Relaxed structures: Fm-3m LiBr(100) on I4/mmm Bi2O2Se(101)

7 cells of LiBr(100) on 4 of Bi2O2Se(101), with [01-3] along [13-1]; the film is strained by +0.7% and −4.5% in the plane and +1.6% along its normal. The learned potential PET-MAD placed the film on the substrate, for up to three pairs of terminations. DFT then relaxed up to 6 Å on each side of the interface, with the rest of the substrate held and the rest of the film rigid, and the same atoms of each slab alone.

The interface (48 Bi, 49 Br, 49 Li, 48 O and 24 Se atoms), relaxed in r2SCAN+rVV10:
218
Lattice="-5.8267 6.4131 0 -9.7112 -6.4131 0 0 0 53.76" pbc="T T F"
Bi -9.727 -5.056 6.739
Bi -11.669 1.358 6.739
Bi -7.784 1.358 6.739
Bi -3.9 1.358 6.739
O -11.655 -3.82 6.915
O -7.77 -3.82 6.915
O -9.713 2.593 6.915
O -5.828 2.593 6.915
Se -13.59 -0.577 7.839
Se -9.706 -0.577 7.839
Se -5.821 -0.577 7.839
Se -1.937 -0.577 7.839
O -9.712 -4.182 8.718
O -11.654 2.232 8.718
O -7.77 2.232 8.718
O -3.885 2.232 8.718
Bi -11.656 -2.987 8.927
Bi -7.772 -2.987 8.927
Bi -9.714 3.426 8.927
Bi -5.829 3.426 8.927
Bi -9.712 -5.953 10.313
Bi -11.654 0.46 10.313
Bi -7.77 0.46 10.313
Bi -3.885 0.46 10.313
O -7.769 -4.659 10.598
O -9.711 1.754 10.598
O -5.827 1.754 10.598
O -1.942 1.754 10.598
Se -13.596 -1.707 11.519
Se -9.711 -1.707 11.519
Se -5.827 -1.707 11.519
Se -7.769 4.706 11.519
O -9.711 -5.208 12.444
O -11.653 1.205 12.444
O -7.769 1.205 12.444
O -3.884 1.205 12.444
Bi -11.653 -4.006 12.826
Bi -7.769 -4.006 12.826
Bi -9.711 2.407 12.826
Bi -5.827 2.407 12.826
Bi -11.653 -0.585 13.913
Bi -7.769 -0.585 13.913
Bi -3.884 -0.585 13.913
Bi -5.827 5.828 13.913
O -13.596 0.617 14.295
O -9.711 0.617 14.295
O -5.827 0.617 14.295
O -1.942 0.617 14.295
Se -9.711 -2.884 15.221
Se -5.827 -2.884 15.221
Se -7.769 3.529 15.221
Se -3.884 3.529 15.221
O -9.711 -6.385 16.146
O -11.653 0.029 16.146
O -7.769 0.029 16.146
O -3.884 0.029 16.146
Bi -13.596 1.231 16.528
Bi -9.711 1.231 16.528
Bi -5.827 1.231 16.528
Bi -1.942 1.231 16.528
Bi -11.653 -1.762 17.616
Bi -7.769 -1.762 17.616
Bi -3.884 -1.762 17.616
Bi -5.827 4.652 17.616
O -13.596 -0.56 17.997
O -9.711 -0.56 17.997
O -5.827 -0.56 17.997
O -1.942 -0.56 17.997
Se -9.711 -4.06 18.923
Se -11.653 2.353 18.923
Se -7.769 2.353 18.923
Se -3.884 2.353 18.923
O -11.653 -1.148 19.848
O -7.769 -1.148 19.848
O -3.884 -1.148 19.848
O -5.827 5.265 19.848
Bi -13.596 0.054 20.23
Bi -9.711 0.054 20.23
Bi -5.827 0.054 20.23
Bi -1.942 0.054 20.23
Bi -11.653 -2.938 21.317
Bi -7.769 -2.938 21.317
Bi -9.711 3.475 21.317
Bi -5.827 3.475 21.317
O -13.596 -1.736 21.7
O -9.711 -1.736 21.7
O -5.827 -1.736 21.7
O -7.769 4.677 21.7
Se -9.714 -5.265 22.594
Se -11.645 1.147 22.589
Se -7.753 1.16 22.6
Se -3.884 1.172 22.619
O -7.757 -2.3 23.546
O -5.844 4.13 23.535
O -11.644 -2.296 23.552
O -3.877 -2.307 23.56
Bi -13.577 -0.992 23.827
Bi -9.719 -1.013 23.831
Bi -5.847 -1.035 23.84
Bi -1.944 -1.017 23.82
Bi -5.838 2.462 25.134
Bi -11.673 -3.954 25.218
Bi -7.792 -3.981 25.221
Bi -9.71 2.431 25.233
O -9.707 -2.775 25.419
O -5.822 -2.811 25.424
O -7.759 3.632 25.423
O -3.891 3.635 25.404
Se -15.511 -0.021 26.332
Se -11.628 0.012 26.298
Se -7.697 0.018 26.321
Se -3.878 0.054 26.491
O -11.633 -3.153 27.227
O -7.783 -3.208 27.243
O -5.774 3.113 27.274
O -9.702 3.201 27.279
Bi -5.901 -1.991 27.437
Bi -13.656 -1.902 27.412
Bi -9.779 -1.931 27.431
Bi -7.844 4.484 27.44
Li -5.609 1.594 28.318
Br -7.378 0.773 30.208
Br -3.8 1.815 30.284
Br -9.948 -3.625 30.445
Br -11.067 -0.068 30.355
Li -9.699 2.206 30.43
Br -5.034 5.54 30.424
Br -2.899 -1.782 30.527
Li -13.484 1.334 30.514
Br -6.363 -2.831 30.572
Li -1.514 0.493 30.611
Li -12.354 -2.339 30.748
Li -8.656 -1.376 30.783
Li -5.072 -0.412 30.834
Li -5.032 5.464 33.114
Li -9.938 -3.685 33.229
Li -11.093 0.005 33.191
Li -3.935 1.874 33.222
Br -9.797 2.243 33.212
Li -8.478 4.516 33.215
Li -6.317 -2.807 33.269
Br -12.316 -2.3 33.275
Br -8.703 -1.363 33.3
Br -5.123 -0.455 33.33
Br -1.531 0.478 33.25
Li -7.43 0.965 33.259
Br -13.437 1.341 33.262
Br -6.209 3.192 33.287
Br -9.957 -3.671 36.025
Br -6.35 -2.755 36.025
Li -12.316 -2.297 36.025
Li -8.709 -1.381 36.025
Br -14.674 -0.923 36.025
Li -5.102 -0.465 36.025
Br -11.067 -0.007 36.025
Li -1.495 0.451 36.025
Br -7.46 0.909 36.025
Li -13.426 1.368 36.025
Br -3.853 1.826 36.025
Li -9.819 2.284 36.025
Li -6.212 3.2 36.025
Br -8.57 4.574 36.025
Li -9.957 -3.671 38.79
Li -6.35 -2.755 38.79
Br -12.316 -2.297 38.79
Br -8.709 -1.381 38.79
Li -14.674 -0.923 38.79
Br -5.102 -0.465 38.79
Li -11.067 -0.007 38.79
Br -1.495 0.451 38.79
Li -7.46 0.909 38.79
Br -13.426 1.368 38.79
Li -3.853 1.826 38.79
Br -9.819 2.284 38.79
Br -6.212 3.2 38.79
Li -8.57 4.574 38.79
Br -9.957 -3.671 41.556
Br -6.35 -2.755 41.556
Li -12.316 -2.297 41.556
Li -8.709 -1.381 41.556
Br -14.674 -0.923 41.556
Li -5.102 -0.465 41.556
Br -11.067 -0.007 41.556
Li -1.495 0.451 41.556
Br -7.46 0.909 41.556
Li -13.426 1.368 41.556
Br -3.853 1.826 41.556
Li -9.819 2.284 41.556
Li -6.212 3.2 41.556
Br -8.57 4.574 41.556
Br -12.314 -2.305 44.272
Br -8.707 -1.389 44.272
Br -5.1 -0.473 44.272
Br -1.493 0.444 44.272
Br -13.424 1.36 44.272
Br -9.817 2.276 44.272
Br -6.21 3.192 44.272
Li -9.947 -3.677 44.363
Li -6.34 -2.761 44.363
Li -14.664 -0.929 44.363
Li -11.057 -0.012 44.363
Li -7.45 0.904 44.363
Li -3.843 1.82 44.363
Li -8.56 4.568 44.363
Li -12.31 -2.294 46.846
Li -8.703 -1.378 46.846
Li -5.096 -0.462 46.846
Li -1.489 0.454 46.846
Li -13.42 1.37 46.846
Li -9.813 2.286 46.846
Li -6.206 3.203 46.846
Br -9.952 -3.671 47.098
Br -6.345 -2.755 47.098
Br -14.668 -0.923 47.098
Br -11.061 -0.007 47.098
Br -7.454 0.909 47.098
Br -3.847 1.826 47.098
Br -8.564 4.574 47.098

The strained slab of Fm-3m LiBr(100) alone (49 Br and 49 Li atoms), relaxed in r2SCAN+rVV10:
98
Lattice="-5.8267 6.4131 0 -9.7112 -6.4131 0 0 0 30.24" pbc="T T F"
Br -9.946 -3.67 6.805
Br -6.34 -2.755 6.807
Br -14.662 -0.924 6.809
Br -11.055 -0.008 6.805
Br -7.448 0.912 6.804
Br -3.836 1.823 6.815
Br -8.559 4.579 6.807
Li -12.315 -2.292 7.066
Li -8.695 -1.379 7.06
Li -5.06 -0.486 7.072
Li -1.481 0.458 7.069
Li -13.416 1.37 7.065
Li -9.807 2.281 7.069
Li -6.211 3.195 7.074
Li -9.947 -3.667 9.518
Li -6.345 -2.751 9.526
Li -14.662 -0.916 9.524
Li -11.056 -0.001 9.521
Li -7.448 0.912 9.519
Li -3.844 1.833 9.52
Li -8.556 4.576 9.538
Br -12.302 -2.294 9.644
Br -8.699 -1.376 9.641
Br -5.094 -0.463 9.643
Br -1.483 0.453 9.645
Br -13.415 1.37 9.643
Br -9.81 2.287 9.644
Br -6.2 3.202 9.637
Br -9.951 -3.666 12.363
Br -6.344 -2.75 12.363
Li -12.309 -2.292 12.363
Li -8.702 -1.376 12.363
Br -14.667 -0.918 12.363
Li -5.095 -0.46 12.363
Br -11.06 -0.002 12.363
Li -1.488 0.456 12.363
Br -7.453 0.914 12.363
Li -13.419 1.372 12.363
Br -3.846 1.831 12.363
Li -9.812 2.289 12.363
Li -6.205 3.205 12.363
Br -8.563 4.579 12.363
Li -9.951 -3.666 15.129
Li -6.344 -2.75 15.129
Br -12.309 -2.292 15.129
Br -8.702 -1.376 15.129
Li -14.667 -0.918 15.129
Br -5.095 -0.46 15.129
Li -11.06 -0.002 15.129
Br -1.488 0.456 15.129
Li -7.453 0.914 15.129
Br -13.419 1.372 15.129
Li -3.846 1.831 15.129
Br -9.812 2.289 15.129
Br -6.205 3.205 15.129
Li -8.563 4.579 15.129
Br -9.951 -3.666 17.894
Br -6.344 -2.75 17.894
Li -12.309 -2.292 17.894
Li -8.702 -1.376 17.894
Br -14.667 -0.918 17.894
Li -5.095 -0.46 17.894
Br -11.06 -0.002 17.894
Li -1.488 0.456 17.894
Br -7.453 0.914 17.894
Li -13.419 1.372 17.894
Br -3.846 1.831 17.894
Li -9.812 2.289 17.894
Li -6.205 3.205 17.894
Br -8.563 4.579 17.894
Br -12.307 -2.3 20.61
Br -8.7 -1.384 20.61
Br -5.093 -0.468 20.61
Br -1.486 0.448 20.61
Br -13.417 1.365 20.61
Br -9.81 2.281 20.61
Br -6.203 3.197 20.61
Li -9.941 -3.672 20.702
Li -6.334 -2.756 20.702
Li -14.657 -0.924 20.702
Li -11.05 -0.008 20.702
Li -7.443 0.909 20.702
Li -3.836 1.825 20.702
Li -8.553 4.573 20.702
Li -12.303 -2.289 23.184
Li -8.696 -1.373 23.184
Li -5.089 -0.457 23.184
Li -1.482 0.459 23.184
Li -13.413 1.375 23.184
Li -9.806 2.291 23.184
Li -6.199 3.207 23.184
Br -9.945 -3.666 23.437
Br -6.338 -2.75 23.437
Br -14.662 -0.918 23.437
Br -11.055 -0.002 23.437
Br -7.448 0.914 23.437
Br -3.841 1.83 23.437
Br -8.557 4.579 23.437
